Relaxed point defects in KNbO3 (Amm2)

Each is one defect in a periodic cell, named by the atoms that it adds and removes. Nearby atoms may have rearranged, and its site needn't be the most stable one. Unless it was free, the lattice is the bulk crystal's, which may come from another functional.

O in place of one Nb atom (K12Nb11O37, charge -4, atomic moments summing to 0.9 μB), loosely relaxed in r2SCAN:
60
Lattice="-7.9314 0 -5.7422 -3.9657 -8.5739 -2.8711 -3.9657 -2.858 8.6133" pbc="T T T"
K -11.819 -8.558 -8.416
O -9.922 -6.884 -7.134
K -8.02 -5.836 -5.647
O -7.93 -2.852 -5.555
O -7.806 -8.56 -5.505
O -12.053 -8.547 -5.532
O -13.917 -10.019 -4.159
O -5.996 -4.315 -4.181
O -5.906 -7.127 -4.119
O -9.856 -4.235 -4.132
O -9.892 -7.042 -4.05
O -5.999 -0.627 -3.305
K -11.815 -8.579 -2.879
K -7.997 -8.572 -2.856
Nb -9.892 -5.709 -2.848
Nb -5.94 -5.717 -2.83
O -3.98 -5.617 -2.777
O -11.895 -5.681 -2.704
O -7.907 -5.648 -2.665
K -7.856 -2.75 -2.733
K -4.045 -2.758 -2.739
O -13.847 -9.959 -1.331
O -9.875 -7.127 -1.258
O -5.982 -7.139 -1.321
O -5.925 -4.342 -1.256
O -9.92 -4.245 -1.251
O -1.974 -4.182 -1.318
O -9.916 -10.05 -1.194
O -1.95 -1.398 -1.218
O -5.929 -1.52 -0.998
Nb -9.895 -8.601 0.01
Nb -5.909 -8.573 0.02
Nb -9.942 -2.852 0.049
Nb -1.998 -2.852 0.047
Nb -13.862 -8.618 0.079
O -11.874 -8.484 0.092
K -3.878 -5.84 0.104
K -11.905 -5.698 0.082
K -7.928 -5.73 0.099
Nb -5.965 -2.945 0.094
O -7.981 -8.535 0.224
O -3.943 -2.957 0.233
O -7.949 -2.922 0.239
O -9.936 -4.343 1.549
O -9.9 -9.964 1.613
O -9.969 -7.176 1.587
O -5.988 -7.114 1.589
O -2.041 -1.422 1.578
O -5.981 -4.276 1.717
Nb -9.928 -5.795 2.852
K -7.92 -8.588 2.973
Nb -5.936 -5.77 2.965
O -7.972 -5.735 3.026
K -3.966 -2.865 3.001
K -8.016 -2.857 3.081
O -9.894 -4.391 4.318
O -5.969 -7.026 4.451
O -5.928 -4.268 4.48
Nb -6.011 -2.851 5.788
O -3.927 -2.845 6.003

K in place of one O atom (K13Nb12O35, charge +3), loosely relaxed in r2SCAN:
60
Lattice="-7.9314 0 -5.7422 -3.9657 -8.5739 -2.8711 -3.9657 -2.858 8.6133" pbc="T T T"
K -9.827 -6.416 -6.282
O -11.792 -8.412 -5.66
K -7.942 -0.032 -5.672
O -8.05 -8.417 -5.64
O -7.926 -2.871 -5.558
Nb -9.917 -8.945 -5.434
O -9.908 -4.469 -4.285
O -5.963 -1.374 -4.157
O -13.828 -9.975 -4.146
O -5.879 -7.118 -4.106
O -9.927 -7.288 -4.009
O -5.814 -4.283 -4.031
Nb -9.889 -5.753 -2.861
K -11.905 -8.589 -2.794
Nb -5.888 -5.729 -2.797
K -7.957 -2.961 -2.812
K -3.937 -2.873 -2.759
K -7.894 -8.578 -2.729
O -7.9 -5.738 -2.71
O -3.823 -5.844 -2.473
O -1.984 -4.147 -1.41
O -13.905 -9.982 -1.294
O -9.982 -9.968 -1.286
O -9.912 -4.271 -1.33
O -5.975 -1.595 -1.252
O -10.006 -7.152 -1.223
O -5.965 -7.165 -1.24
O -5.966 -4.309 -1.194
O -2.046 -1.379 -1.243
Nb -13.878 -8.443 -0.228
Nb -9.916 -8.578 0.022
Nb -5.948 -8.595 0.005
Nb -9.897 -2.868 -0.04
Nb -1.962 -2.842 -0.024
O -7.95 -8.606 0.139
K -11.88 -5.67 0.079
K -7.976 -5.75 0.066
K -4.284 -5.646 0.242
Nb -5.953 -2.995 0.19
O -7.949 -2.862 0.179
O -3.984 -2.862 0.215
O -12.024 -8.664 0.323
O -9.922 -9.995 1.612
O -9.891 -7.105 1.592
O -5.993 -7.093 1.594
O -9.927 -4.263 1.584
O -1.945 -1.441 1.627
O -6.009 -4.216 1.671
Nb -9.883 -5.661 2.847
K -7.951 -8.573 2.887
Nb -5.952 -5.701 2.892
O -7.942 -5.664 3.045
O -3.991 -5.677 3.013
K -7.954 -2.854 2.986
K -3.94 -2.856 2.967
K -11.459 -8.418 3.133
O -5.99 -7.081 4.342
O -5.996 -4.27 4.503
Nb -5.925 -2.843 5.755
O -3.978 -2.863 5.881

Nb in place of one O atom (K12Nb13O35, charge +3), loosely relaxed in r2SCAN:
60
Lattice="-7.9314 0 -5.7422 -3.9657 -8.5739 -2.8711 -3.9657 -2.858 8.6133" pbc="T T T"
Nb -11.376 -7.498 -7.377
O -9.881 -4.403 -6.876
O -7.894 -8.51 -5.64
K -7.865 -5.704 -5.597
O -7.912 -2.936 -5.59
Nb -9.775 -8.603 -5.41
O -11.881 -8.347 -5.438
O -6.269 -0.726 -4.31
O -9.834 -7.052 -4.185
O -5.87 -7.145 -4.173
O -13.812 -9.951 -4.092
O -9.893 -4.259 -4.077
O -5.905 -4.234 -4.121
Nb -5.926 -5.754 -2.855
Nb -9.892 -5.688 -2.818
K -7.876 -2.855 -2.809
K -3.985 -2.879 -2.76
K -7.833 -8.582 -2.743
K -11.885 -8.544 -2.737
O -7.883 -5.758 -2.681
O -11.876 -5.709 -2.691
O -3.969 -5.601 -2.512
O -2.113 -1.586 -1.369
O -9.869 -9.959 -1.318
O -5.669 -7.159 -1.301
O -9.9 -7.123 -1.265
O -9.806 -4.245 -1.295
O -6.027 -1.478 -1.298
O -6.02 -4.27 -1.234
O -14.179 -10.156 -0.595
Nb -9.814 -8.591 -0.047
K -11.88 -5.727 0.047
Nb -9.86 -2.965 0.031
Nb -5.885 -8.656 0.103
O -7.862 -8.55 0.128
Nb -13.734 -8.396 0.131
K -7.88 -5.771 0.083
Nb -5.977 -2.96 0.105
Nb -2.028 -2.875 0.063
O -11.842 -8.592 0.199
O -3.978 -2.866 0.206
K -4.001 -5.535 0.348
O -7.958 -2.727 0.292
O -9.873 -9.993 1.542
O -9.902 -4.354 1.503
O -9.846 -7.182 1.605
O -6.006 -7.083 1.59
O -5.988 -4.26 1.613
O -1.894 -1.422 1.586
Nb -9.905 -5.832 2.848
Nb -5.982 -5.754 2.933
K -7.881 -8.611 2.996
K -7.938 -2.866 2.989
K -3.941 -2.86 2.963
O -7.97 -5.601 3.108
O -6.029 -7.149 4.418
O -5.932 -4.274 4.442
Nb -5.902 -2.832 5.65
O -3.926 -2.846 5.775
K -4.16 -3.412 8.136

Nb in place of one O atom (K12Nb13O35, charge +5), loosely relaxed in r2SCAN:
60
Lattice="-7.9314 0 -5.7422 -3.9657 -8.5739 -2.8711 -3.9657 -2.858 8.6133" pbc="T T T"
Nb -11.564 -7.52 -7.402
O -9.874 -4.353 -6.893
O -7.897 -8.51 -5.645
K -7.887 -5.714 -5.609
O -7.86 -2.965 -5.589
O -11.847 -8.197 -5.536
Nb -9.761 -8.624 -5.373
O -6.297 -0.632 -4.288
O -9.847 -7.09 -4.158
O -13.751 -9.955 -4.121
O -5.816 -7.157 -4.142
O -9.88 -4.272 -4.077
O -5.855 -4.264 -4.122
Nb -5.995 -5.727 -2.868
K -11.895 -8.536 -2.755
Nb -9.953 -5.686 -2.841
K -7.875 -2.846 -2.83
K -7.82 -8.572 -2.741
O -7.873 -5.778 -2.693
O -11.884 -5.706 -2.679
K -3.984 -2.878 -2.74
O -3.938 -5.676 -2.335
O -9.87 -9.955 -1.337
O -5.69 -7.193 -1.298
O -9.901 -7.122 -1.255
O -9.769 -4.274 -1.318
O -2.121 -1.584 -1.344
O -5.986 -1.488 -1.334
O -6.018 -4.262 -1.241
O -14.221 -10.118 -0.485
Nb -9.874 -8.592 -0.077
K -11.887 -5.723 0.03
Nb -9.845 -3.013 -0.008
O -7.865 -8.569 0.114
Nb -13.735 -8.346 0.143
K -7.87 -5.79 0.065
Nb -6.002 -2.973 0.113
Nb -2.055 -2.826 0.083
Nb -5.971 -8.669 0.166
O -11.862 -8.615 0.197
O -3.981 -2.849 0.217
O -7.943 -2.7 0.274
K -4.016 -5.497 0.368
O -9.866 -9.994 1.544
O -9.833 -4.381 1.475
O -9.818 -7.218 1.587
O -6.011 -7.091 1.615
O -5.995 -4.257 1.614
O -1.844 -1.39 1.588
K -12 -3.49 2.302
Nb -9.904 -5.878 2.807
Nb -6.03 -5.718 2.924
K -7.876 -8.627 3.017
K -7.971 -2.855 2.987
K -3.955 -2.862 2.952
O -7.956 -5.606 3.147
O -6.001 -7.169 4.436
O -5.917 -4.267 4.462
Nb -5.902 -2.805 5.648
O -3.871 -2.833 5.731

Nb in place of one O atom (K12Nb13O35, charge +7), loosely relaxed in r2SCAN:
60
Lattice="-7.9314 0 -5.7422 -3.9657 -8.5739 -2.8711 -3.9657 -2.858 8.6133" pbc="T T T"
K -11.89 -8.567 -8.569
O -11.709 -8.12 -5.969
O -7.93 -8.492 -5.668
Nb -9.757 -8.833 -5.57
K -7.967 -5.716 -5.6
O -7.897 -2.906 -5.617
O -5.946 -1.356 -4.258
O -13.237 -9.293 -4.19
O -10.128 -7.251 -4.226
O -9.971 -4.364 -4.194
O -5.881 -4.262 -4.182
Nb -12.149 -7.62 -4.141
O -11.922 -6.069 -2.872
K -7.996 -8.534 -2.839
O -7.944 -5.755 -2.835
O -3.891 -5.759 -2.753
Nb -9.858 -5.558 -2.775
K -3.929 -2.856 -2.789
Nb -5.961 -5.644 -2.714
K -7.963 -2.847 -2.732
K -11.704 -9.044 -2.123
O -6.013 -7.22 -1.512
O -9.925 -4.26 -1.361
O -5.935 -4.329 -1.367
O -1.914 -1.429 -1.354
O -9.929 -7.233 -1.257
O -6.024 -1.469 -1.348
O -13.825 -10.091 -1.201
Nb -6.115 -8.636 -0.248
K -3.865 -5.402 -0.15
Nb -13.906 -8.406 -0.114
Nb -1.967 -2.81 -0.109
O -3.924 -2.823 -0.014
K -11.862 -5.685 0.065
K -7.941 -5.715 0.075
O -7.884 -2.922 0.112
O -7.905 -8.656 0.17
Nb -9.964 -8.444 0.192
O -11.922 -8.702 0.31
Nb -9.845 -2.998 0.309
Nb -5.875 -2.872 0.25
O -5.801 -6.807 1.112
O -9.855 -10.043 1.528
O -13.809 -7.16 1.45
O -9.895 -4.337 1.538
O -1.937 -1.544 1.527
O -9.873 -7.146 1.589
O -5.815 -4.259 1.582
O -5.791 -1.536 1.577
K -7.85 -8.551 2.9
O -7.887 -5.713 2.946
Nb -6.032 -5.483 3.047
K -3.904 -2.844 2.998
Nb -9.969 -5.808 3.067
K -7.887 -2.853 3.05
O -5.869 -7.241 4.204
O -9.848 -9.951 4.351
O -5.883 -4.302 4.438
O -3.848 -2.771 5.781
Nb -5.811 -2.641 5.855

Nb in place of one O atom (K12Nb13O35, charge +6, atomic moments summing to 0.9 μB), loosely relaxed in r2SCAN:
60
Lattice="-7.9314 0 -5.7422 -3.9657 -8.5739 -2.8711 -3.9657 -2.858 8.6133" pbc="T T T"
K -11.892 -8.57 -8.579
O -9.854 -4.312 -7.133
O -11.65 -8.122 -6.029
O -7.912 -8.496 -5.676
Nb -9.747 -8.831 -5.578
K -7.959 -5.715 -5.6
O -7.891 -2.898 -5.629
O -5.93 -1.372 -4.259
O -13.268 -9.406 -4.195
Nb -12.152 -7.691 -4.184
O -10.105 -7.256 -4.248
O -9.962 -4.351 -4.203
O -5.885 -4.267 -4.191
O -11.927 -6.034 -2.918
K -7.975 -8.53 -2.823
O -7.953 -5.76 -2.839
Nb -9.884 -5.568 -2.791
K -3.915 -2.857 -2.789
O -3.898 -5.757 -2.745
Nb -5.966 -5.651 -2.709
K -7.965 -2.857 -2.746
K -11.731 -9.017 -2.119
O -5.992 -7.184 -1.487
O -9.933 -4.266 -1.373
O -5.943 -4.316 -1.371
O -1.916 -1.435 -1.359
O -9.94 -7.225 -1.264
O -6.027 -1.475 -1.342
O -13.832 -10.093 -1.197
Nb -6.085 -8.604 -0.19
Nb -13.902 -8.399 -0.075
K -3.899 -5.407 -0.116
Nb -1.959 -2.787 -0.068
O -3.928 -2.823 -0.005
K -11.862 -5.686 0.067
K -7.941 -5.71 0.071
O -7.887 -2.921 0.113
O -7.914 -8.642 0.184
Nb -9.936 -8.455 0.174
Nb -5.877 -2.857 0.234
O -11.919 -8.708 0.314
Nb -9.844 -2.977 0.296
O -5.884 -6.832 1.226
O -9.856 -10.042 1.528
O -9.894 -4.328 1.525
O -1.943 -1.517 1.519
O -9.875 -7.147 1.585
O -5.843 -4.233 1.576
O -5.804 -1.51 1.573
K -7.837 -8.549 2.91
O -7.889 -5.71 2.954
Nb -6.011 -5.506 3.015
K -7.88 -2.862 3.042
K -3.902 -2.83 2.987
Nb -9.95 -5.813 3.054
O -5.869 -7.223 4.258
O -9.845 -9.963 4.352
O -5.863 -4.304 4.417
O -3.849 -2.77 5.772
Nb -5.814 -2.654 5.845

Nb in place of one K atom (K11Nb13O36, charge +4), loosely relaxed in r2SCAN:
60
Lattice="-7.9314 0 -5.7422 -3.9657 -8.5739 -2.8711 -3.9657 -2.858 8.6133" pbc="T T T"
O -9.836 -7.191 -6.987
Nb -9.991 -8.583 -5.747
O -11.92 -8.558 -5.565
K -7.938 -5.736 -5.621
O -7.939 -3.089 -5.41
O -5.822 -4.348 -4.156
O -5.692 -7.289 -4.086
O -9.928 -7.159 -4.133
O -9.965 -4.305 -4.119
O -5.967 -1.465 -4.085
Nb -9.987 -5.752 -2.89
K -11.93 -8.578 -2.753
K -7.911 -8.54 -2.768
O -7.876 -5.752 -2.775
K -3.987 -2.821 -2.776
O -3.942 -6.297 -2.681
O -11.922 -5.78 -2.666
Nb -5.994 -5.597 -2.731
K -7.909 -2.867 -2.741
O -3.958 -0.081 -2.571
O -9.894 -10.014 -1.277
O -9.882 -7.174 -1.278
O -6.01 -7.21 -1.274
O -5.831 -4.336 -1.309
O -2.044 -4.241 -1.322
O -14.093 -10.149 -1.22
O -9.924 -4.349 -1.225
O -9.855 -1.473 -1.248
O -6.003 -1.477 -1.234
O -1.476 -1.231 -1.02
Nb -9.755 -2.894 -0.062
Nb -9.887 -8.524 0.015
Nb -5.953 -8.533 0.034
O -11.943 -8.604 0.089
K -11.904 -5.707 0.086
K -7.908 -5.731 0.078
K -3.953 -5.718 0.103
Nb -5.845 -2.762 0.103
O -3.9 -2.79 0.094
O -7.96 -8.62 0.207
Nb -13.836 -8.433 0.159
Nb -1.882 -2.759 0.171
O -7.899 -2.971 0.25
O -9.952 -7.041 1.545
O -10.006 -10.01 1.618
O -5.977 -7.145 1.593
O -5.88 -4.312 1.606
O -1.991 -1.479 1.661
O -10.429 -4.083 1.846
K -7.952 -8.477 2.88
Nb -9.95 -5.71 2.935
Nb -5.976 -5.706 2.858
O -7.99 -5.598 2.936
K -7.978 -2.841 2.944
K -3.968 -2.863 3.007
O -6.11 -7.224 4.477
O -5.934 -4.328 4.519
Nb -7.897 -11.002 5.012
Nb -6.08 -2.861 5.688
O -3.951 -2.667 5.948

Nb in place of one K atom (K11Nb13O36, charge +3, atomic moments summing to 0.9 μB), loosely relaxed in r2SCAN:
60
Lattice="-7.9314 0 -5.7422 -3.9657 -8.5739 -2.8711 -3.9657 -2.858 8.6133" pbc="T T T"
O -9.848 -7.201 -6.998
Nb -9.968 -8.585 -5.735
O -11.907 -8.565 -5.565
K -7.934 -5.74 -5.621
O -7.939 -3.082 -5.436
O -5.833 -4.34 -4.15
O -5.744 -7.275 -4.075
O -9.931 -7.157 -4.138
O -9.967 -4.307 -4.121
O -5.953 -1.474 -4.086
Nb -9.969 -5.743 -2.879
K -7.918 -8.542 -2.771
O -7.888 -5.749 -2.773
K -3.979 -2.825 -2.769
K -11.928 -8.575 -2.747
O -3.951 -6.197 -2.67
O -11.917 -5.774 -2.669
Nb -5.989 -5.608 -2.749
K -7.916 -2.868 -2.745
O -3.953 -0.075 -2.587
O -9.894 -10.018 -1.276
O -9.885 -7.176 -1.277
O -6.002 -7.211 -1.267
O -5.854 -4.332 -1.307
O -2.036 -4.254 -1.329
O -9.862 -1.464 -1.254
O -14.048 -10.134 -1.213
O -9.912 -4.34 -1.235
O -6.006 -1.474 -1.233
O -1.56 -1.264 -1.07
Nb -9.884 -8.527 0.029
Nb -5.943 -8.535 0.044
Nb -9.809 -2.876 -0.04
O -11.934 -8.602 0.096
Nb -13.846 -8.436 0.141
K -11.901 -5.701 0.083
K -7.912 -5.727 0.078
K -3.949 -5.708 0.102
Nb -5.868 -2.773 0.1
O -3.911 -2.799 0.09
O -7.948 -8.621 0.205
O -7.912 -2.96 0.243
Nb -1.905 -2.75 0.155
O -9.943 -7.058 1.543
O -9.989 -10.004 1.616
O -5.972 -7.148 1.588
O -5.882 -4.309 1.604
O -1.993 -1.481 1.653
O -10.36 -4.103 1.819
K -7.945 -8.524 2.919
Nb -9.95 -5.693 2.921
Nb -5.97 -5.708 2.872
O -7.978 -5.61 2.935
K -3.967 -2.864 3.008
K -7.965 -2.841 2.955
O -6.087 -7.204 4.466
O -5.947 -4.32 4.504
Nb -7.904 -10.991 5.091
Nb -6.049 -2.854 5.711
O -3.96 -2.762 5.945
